Relaxed crystal structures

SrBr2·H2O (Pnma), relaxed in r2SCAN+rVV10:
{"group": "Pnma", "cell": {"a": 11.346, "b": 4.283, "c": 9.135}, "sites": [["Sr", "4c", 0.1895, 0.25, 0.116], ["O", "4c", 0.1753, 0.25, 0.6148], ["H", "4c", 0.1201, 0.25, 0.6964], ["H", "4c", 0.1248, 0.25, 0.5289], ["Br", "4c", 0.3861, 0.25, 0.8513], ["Br", "4c", 0.3989, 0.25, 0.3843]]}

Sr(OH)2·H2O (Pmc21), relaxed in r2SCAN+rVV10:
{"group": "Pmc2_1", "cell": {"a": 3.646, "b": 6.116, "c": 6.578}, "sites": [["Sr", "2a", 0, 0.1317, 0], ["O", "2b", 0.5, 0.9368, 0.2162], ["O", "2b", 0.5, 0.4425, 0.0111], ["O", "2a", 0, 0.2837, 0.3767], ["H", "2b", 0.5, 0.7971, 0.148], ["H", "2b", 0.5, 0.4696, 0.1557], ["H", "4c", 0.2091, 0.3766, 0.4246]]}

Sr(OH)Br (P213), relaxed in r2SCAN+rVV10:
{"group": "P2_13", "cell": {"a": 6.752}, "sites": [["Sr", "4a", 0.0658, 0.0658, 0.0658], ["Br", "4a", 0.3449, 0.3449, 0.3449], ["O", "4a", 0.6281, 0.6281, 0.6281], ["H", "4a", 0.5449, 0.5449, 0.5449]]}

Sr(OH)2·H2O (Pm), relaxed in r2SCAN+rVV10:
{"group": "Pm", "cell": {"a": 3.736, "b": 3.554, "c": 5.899, "beta": 104.43}, "sites": [["Sr", "1a", 0, 0, 0], ["O", "1b", 0.5329, 0.5, 0.0897], ["O", "1b", 0.8856, 0.5, 0.6797], ["O", "1a", 0.1686, 0, 0.4497], ["H", "1b", 0.5992, 0.5, 0.2589], ["H", "1b", 0.6226, 0.5, 0.6118], ["H", "2c", 0.0596, 0.2127, 0.5222]]}

Sr(OH)2·H2O (Cm), relaxed in r2SCAN+rVV10:
{"group": "Cm", "cell": {"a": 7.702, "b": 3.831, "c": 5.594, "beta": 97.77}, "sites": [["Sr", "2a", 0, 0, 0], ["O", "2a", 0.0413, 0, 0.4726], ["O", "2a", 0.3985, 0, 0.699], ["O", "2a", 0.6999, 0, 0.1124], ["H", "2a", 0.278, 0, 0.6194], ["H", "2a", 0.7252, 0, 0.286], ["H", "4b", 0.4839, 0.2915, 0.5403]]}

Sr(OH)2·H2O (Pc), relaxed in r2SCAN+rVV10:
{"group": "Pc", "cell": {"a": 5.87, "b": 3.534, "c": 7.492, "beta": 105.56}, "sites": [["Sr", "2a", 0, 0.0254, 0], ["O", "2a", 0.0927, 0.4997, 0.2688], ["O", "2a", 0.4581, 0.0538, 0.0937], ["O", "2a", 0.6748, 0.463, 0.4417], ["H", "2a", 0.2637, 0.4997, 0.3042], ["H", "2a", 0.5233, 0.2556, 0.0251], ["H", "2a", 0.5319, 0.172, 0.5515], ["H", "2a", 0.5998, 0.3798, 0.3165]]}

Sr(OH)2 (Cm), relaxed in r2SCAN+rVV10:
{"group": "Cm", "cell": {"a": 8.748, "b": 3.508, "c": 3.783, "beta": 91.68}, "sites": [["Sr", "2a", 0, 0, 0], ["O", "2a", 0.0503, 0.5, 0.4877], ["O", "2a", 0.2872, 0, 0.9291], ["H", "2a", 0.1593, 0.5, 0.5356], ["H", "2a", 0.2916, 0, 0.674]]}
